Relaxed crystal structures

LuMnRu (Imma), relaxed in r2SCAN:
{"group": "Imma", "cell": {"a": 5.106, "b": 5.381, "c": 7.512}, "sites": [["Lu", "4e", 0, 0.25, 0.6258], ["Mn", "4c", 0.25, 0.25, 0.25], ["Ru", "4a", 0, 0, 0]]}

U2Ru12Si7 (P-6), relaxed in r2SCAN:
{"group": "P-6", "cell": {"a": 9.523, "c": 3.917}, "sites": [["U", "1a", 0, 0, 0], ["U", "1d", "1/3", "2/3", 0.5], ["Ru", "3j", 0.1041, 0.4047, 0], ["Ru", "3j", 0.3892, 0.204, 0], ["Ru", "3k", 0.0461, 0.7753, 0.5], ["Ru", "3k", 0.5595, 0.1217, 0.5], ["Si", "1e", "2/3", "1/3", 0], ["Si", "3j", 0.0689, 0.6316, 0], ["Si", "3k", 0.2751, 0.0394, 0.5]]}

Y3U2Ru4 (C2/m), relaxed in r2SCAN:
{"group": "C2/m", "cell": {"a": 8.193, "b": 4.741, "c": 9.146, "beta": 90.1}, "sites": [["Y", "2a", 0, 0, 0], ["Y", "4i", 0.6659, 0, 0.2072], ["U", "4i", 0.339, 0, 0.4373], ["Ru", "4i", 0.3332, 0, 0.1266], ["Ru", "4i", -0.0039, 0, 0.3473]]}
